Relaxed crystal structures

Sr7Ni2O12 (R32), relaxed in r2SCAN+U:
{"group": "R32", "cell": {"a": 9.374, "c": 11.927}, "sites": [["Sr", "3a", 0, 0, 0], ["Sr", "9d", 0.3683, 0, 0], ["Sr", "9e", 0.6487, 0, 0.5], ["Ni", "6c", 0, 0, 0.7527], ["O", "18f", 0.1761, 0.0192, 0.8455], ["O", "18f", 0.8258, 0.9823, 0.6593]]}

Sr7Ni2O12 (R32), relaxed in HSE06:
{"group": "R32", "cell": {"a": 9.347, "c": 11.95}, "sites": [["Sr", "3a", 0, 0, 0], ["Sr", "9d", 0.3691, 0, 0], ["Sr", "9e", 0.6486, 0, 0.5], ["Ni", "6c", 0, 0, 0.7533], ["O", "18f", 0.1745, 0.019, 0.8449], ["O", "18f", 0.8268, 0.9833, 0.6595]]}

Ni13O14 (R-3), relaxed in r2SCAN+U:
{"group": "R-3", "cell": {"a": 7.774, "c": 14.431}, "sites": [["Ni", "3b", 0, 0, 0.5], ["Ni", "18f", 0.4214, 0.1405, 0.0006], ["Ni", "18f", 0.4324, 0.1493, 0.4968], ["O", "6c", 0, 0, 0.2494], ["O", "18f", 0.4123, 0.1276, 0.2427], ["O", "18f", 0.5715, 0.8582, 0.2503]]}

Ni5O6 (C2/m), relaxed in r2SCAN+U:
{"group": "C2/m", "cell": {"a": 5.251, "b": 3.033, "c": 14.186, "beta": 96.27}, "sites": [["Ni", "2a", 0, 0, 0], ["Ni", "4i", 0.1278, 0, 0.3688], ["Ni", "4i", 0.3847, 0, 0.1688], ["O", "4i", 0.0723, 0, 0.241], ["O", "4i", 0.1909, 0, 0.5869], ["O", "4i", 0.3103, 0, 0.9165]]}

Ni15O16 (Cmmm), relaxed in r2SCAN+U:
{"group": "Cmmm", "cell": {"a": 11.817, "b": 16.681, "c": 2.935}, "sites": [["Ni", "2b", 0.5, 0, 0], ["Ni", "4g", 0.2522, 0, 0], ["Ni", "4i", 0, 0.2487, 0], ["Ni", "4e", 0.25, 0.25, 0], ["Ni", "8q", 0.1198, 0.1189, 0.5], ["Ni", "8q", 0.3735, 0.1269, 0.5], ["O", "4h", 0.1472, 0, 0.5], ["O", "4h", 0.3754, 0, 0.5], ["O", "4i", 0, 0.1302, 0], ["O", "4i", 0, 0.3764, 0], ["O", "8p", 0.2503, 0.1254, 0], ["O", "8q", 0.1244, 0.2495, 0.5]]}

Sr2Ni2O5 (Amm2), relaxed in r2SCAN+U:
{"group": "Amm2", "cell": {"a": 4.748, "b": 5.509, "c": 9.046}, "sites": [["Sr", "2a", 0, 0, 0.325], ["Sr", "2b", 0.5, 0, 0.647], ["Ni", "4c", 0.2537, 0, 0.0008], ["O", "2b", 0.5, 0, 0.1731], ["O", "4e", 0.5, 0.2222, 0.9147], ["O", "4d", 0, 0.2357, 0.0689]]}

Sr3Ni2O6 (I4/mmm), relaxed in r2SCAN+U:
{"group": "I4/mmm", "cell": {"a": 3.808, "c": 20.083}, "sites": [["Sr", "2b", 0, 0, 0.5], ["Sr", "4e", 0, 0, 0.3192], ["Ni", "4e", 0, 0, 0.1011], ["O", "8g", 0, 0.5, 0.0853], ["O", "4e", 0, 0, 0.1963]]}

Sr6Ni2ReO12 (P1), relaxed in r2SCAN+U:
{"group": "P1", "cell": {"a": 6.595, "b": 6.624, "c": 6.911, "alpha": 90.68, "beta": 91.6, "gamma": 91.87}, "sites": [["Sr", "1a", 0.365, 0.635, 0], ["Sr", "1a", -0.0409, 0.3572, 0.6739], ["Sr", "1a", 0.6436, -0.0457, 0.3966], ["Sr", "1a", 0.1365, 0.8243, 0.5378], ["Sr", "1a", 0.5051, 0.1256, 0.8727], ["Sr", "1a", 0.8394, 0.5052, 0.1636], ["Ni", "1a", 0.7377, 0.7304, 0.7665], ["Ni", "1a", -0.0263, 0.9683, 0.9836], ["Re", "1a", 0.2385, 0.2307, 0.2799], ["O", "1a", 0.0208, 0.6924, 0.8664], ["O", "1a", 0.8345, 0.0105, 0.7237], ["O", "1a", 0.7039, 0.8499, 0.0668], ["O", "1a", 0.4667, 0.7991, 0.6965], ["O", "1a", 0.6556, 0.4638, 0.8437], ["O", "1a", 0.8196, 0.6451, 0.485], ["O", "1a", 0.1419, 0.2476, 1.0002], ["O", "1a", 0.9647, 0.1747, 0.3371], ["O", "1a", 0.264, 0.9523, 0.2069], ["O", "1a", 0.311, 0.1809, 0.5315], ["O", "1a", 0.5012, 0.2848, 0.2063], ["O", "1a", 0.1968, 0.5014, 0.3069]]}

Ni5O6 (Cm), relaxed in r2SCAN+U:
{"group": "Cm", "cell": {"a": 5.253, "b": 2.941, "c": 14.106, "beta": 95.88}, "sites": [["O", "2a", 0.963, 0, 0], ["Ni", "2a", 0.3201, 0, 0.0609], ["O", "2a", 0.7284, 0, 0.15], ["Ni", "2a", 0.0723, 0, 0.2355], ["O", "2a", 0.4286, 0, 0.3179], ["Ni", "2a", 0.7865, 0, 0.4065], ["O", "2a", 0.1405, 0, 0.4883], ["Ni", "2a", 0.4998, 0, 0.5777], ["O", "2a", 0.8505, 0, 0.6505], ["Ni", "2a", 0.8856, 0, 0.7796], ["O", "2a", 0.5712, 0, 0.8269]]}

Ni19O20 (P-3m1), relaxed in r2SCAN+U:
{"group": "P-3m1", "cell": {"a": 2.983, "c": 48.047}, "sites": [["Ni", "1a", 0, 0, 0], ["Ni", "2d", "2/3", "1/3", 0.0499], ["Ni", "2d", "1/3", "2/3", 0.1001], ["Ni", "2c", 0, 0, 0.1504], ["Ni", "2d", "2/3", "1/3", 0.2002], ["Ni", "2d", "1/3", "2/3", 0.2501], ["Ni", "2c", 0, 0, 0.3001], ["Ni", "2d", "2/3", "1/3", 0.3501], ["Ni", "2d", "1/3", "2/3", 0.4002], ["Ni", "2d", "2/3", "1/3", 0.4594], ["O", "2d", "1/3", "2/3", 0.0249], ["O", "2c", 0, 0, 0.0749], ["O", "2d", "2/3", "1/3", 0.1252], ["O", "2d", "1/3", "2/3", 0.1753], ["O", "2c", 0, 0, 0.2251], ["O", "2d", "2/3", "1/3", 0.275], ["O", "2d", "1/3", "2/3", 0.3251], ["O", "2c", 0, 0, 0.3749], ["O", "2d", "2/3", "1/3", 0.422], ["O", "2d", "1/3", "2/3", 0.4737]]}

Sr8Ni8O23 (Pm), relaxed in r2SCAN+U:
{"group": "Pm", "cell": {"a": 9.713, "b": 5.443, "c": 9.144, "beta": 90.64}, "sites": [["Sr", "1a", 0.125, 0, 0.6667], ["Sr", "1a", 0.6559, 0, 0.6644], ["Sr", "1b", 0.1365, 0.5, 0.1672], ["Sr", "1b", 0.6385, 0.5, 0.1636], ["Sr", "1a", 0.383, 0, 0.3371], ["Sr", "1a", 0.8968, 0, 0.3283], ["Sr", "1b", 0.3722, 0.5, 0.8378], ["Sr", "1b", 0.8875, 0.5, 0.8394], ["Ni", "1a", 0.0571, 0, 0.0015], ["Ni", "1a", 0.305, 0, 0.0049], ["Ni", "1a", 0.5604, 0, 0.0027], ["Ni", "1a", 0.8082, 0, 0.0004], ["Ni", "1b", 0.9659, 0.5, 0.5024], ["Ni", "1b", 0.2158, 0.5, 0.5071], ["Ni", "1b", 0.4655, 0.5, 0.5061], ["Ni", "1b", 0.7153, 0.5, 0.5018], ["O", "1a", 0.1725, 0, 0.1668], ["O", "1a", 0.6962, 0, 0.1626], ["O", "1a", 0.9322, 0, 0.8433], ["O", "2c", 0.1827, 0.2266, 0.9235], ["O", "2c", 0.6841, 0.2262, 0.9217], ["O", "2c", 0.4346, 0.2293, 0.0637], ["O", "2c", 0.9348, 0.2277, 0.0765], ["O", "1b", 0.0888, 0.5, 0.6596], ["O", "1b", 0.5903, 0.5, 0.6596], ["O", "1b", 0.3369, 0.5, 0.3514], ["O", "1b", 0.8379, 0.5, 0.3469], ["O", "2c", 0.0903, 0.2758, 0.4277], ["O", "2c", 0.5867, 0.2748, 0.4267], ["O", "2c", 0.3403, 0.2709, 0.586], ["O", "2c", 0.8408, 0.274, 0.5782]]}

Sr8Ni8O23 (P1), relaxed in r2SCAN+U:
{"group": "P1", "cell": {"a": 9.7, "b": 5.381, "c": 9.258, "alpha": 90.75, "beta": 89.77, "gamma": 89.82}, "sites": [["Sr", "1a", 0.125, 0, 0.6667], ["Sr", "1a", 0.6346, 0.004, 0.6719], ["Sr", "1a", 0.126, 0.506, 0.1649], ["Sr", "1a", 0.6555, 0.5192, 0.1597], ["Sr", "1a", 0.374, 0.9822, 0.3418], ["Sr", "1a", 0.8797, 0.005, 0.334], ["Sr", "1a", 0.3678, 0.5104, 0.8194], ["Sr", "1a", 0.8929, 0.5069, 0.8375], ["Ni", "1a", 0.0529, 0.0053, 0.002], ["Ni", "1a", 0.3015, -0.0086, -0.0021], ["Ni", "1a", 0.5555, -0.0025, -0.0015], ["Ni", "1a", 0.8038, 0.0097, 0.0006], ["Ni", "1a", 0.9593, 0.501, 0.4999], ["Ni", "1a", 0.2088, 0.4948, 0.4956], ["Ni", "1a", 0.4594, 0.4945, 0.4959], ["Ni", "1a", 0.709, 0.5004, 0.5004], ["O", "1a", 0.1812, -0.0008, 0.155], ["O", "1a", 0.1815, 0.2294, 0.9261], ["O", "1a", 0.1631, 0.7596, 0.917], ["O", "1a", 0.6795, 0.0074, 0.1546], ["O", "1a", 0.6779, 0.2355, 0.9256], ["O", "1a", 0.6938, 0.7685, 0.9178], ["O", "1a", 0.43, 0.0261, 0.8511], ["O", "1a", 0.4314, 0.7772, 0.0796], ["O", "1a", 0.9308, 0.0127, 0.8484], ["O", "1a", 0.9286, 0.2405, 0.0814], ["O", "1a", 0.9273, 0.7824, 0.0797], ["O", "1a", 0.0847, 0.5002, 0.6506], ["O", "1a", 0.0817, 0.2693, 0.4212], ["O", "1a", 0.0833, 0.7262, 0.4219], ["O", "1a", 0.5789, 0.501, 0.6512], ["O", "1a", 0.5847, 0.2687, 0.4209], ["O", "1a", 0.5824, 0.7238, 0.4218], ["O", "1a", 0.3332, 0.4876, 0.3406], ["O", "1a", 0.3316, 0.2677, 0.5728], ["O", "1a", 0.3311, 0.7253, 0.5728], ["O", "1a", 0.8337, 0.5009, 0.3479], ["O", "1a", 0.8336, 0.275, 0.5772], ["O", "1a", 0.8329, 0.7305, 0.5777]]}

Sr8Ni8O23 (P63/mmc), relaxed in r2SCAN+U:
{"group": "P6_3/mmc", "cell": {"a": 5.426, "c": 37.288}, "sites": [["Sr", "2a", 0, 0, 0], ["Sr", "4f", "1/3", "2/3", 0.0706], ["Sr", "4f", "2/3", "1/3", 0.1277], ["Sr", "4f", "1/3", "2/3", 0.1878], ["Sr", "2d", "2/3", "1/3", 0.25], ["Ni", "4f", "2/3", "1/3", 0.0389], ["Ni", "4e", 0, 0, 0.0901], ["Ni", "4e", 0, 0, 0.1547], ["Ni", "4e", 0, 0, 0.2183], ["O", "4f", "1/3", "2/3", 0.007], ["O", "12k", 0.8401, 0.6802, 0.0608], ["O", "12k", 0.1526, 0.3052, 0.1237], ["O", "12k", 0.8466, 0.6932, 0.1868], ["O", "6h", 0.1533, 0.3066, 0.25]]}
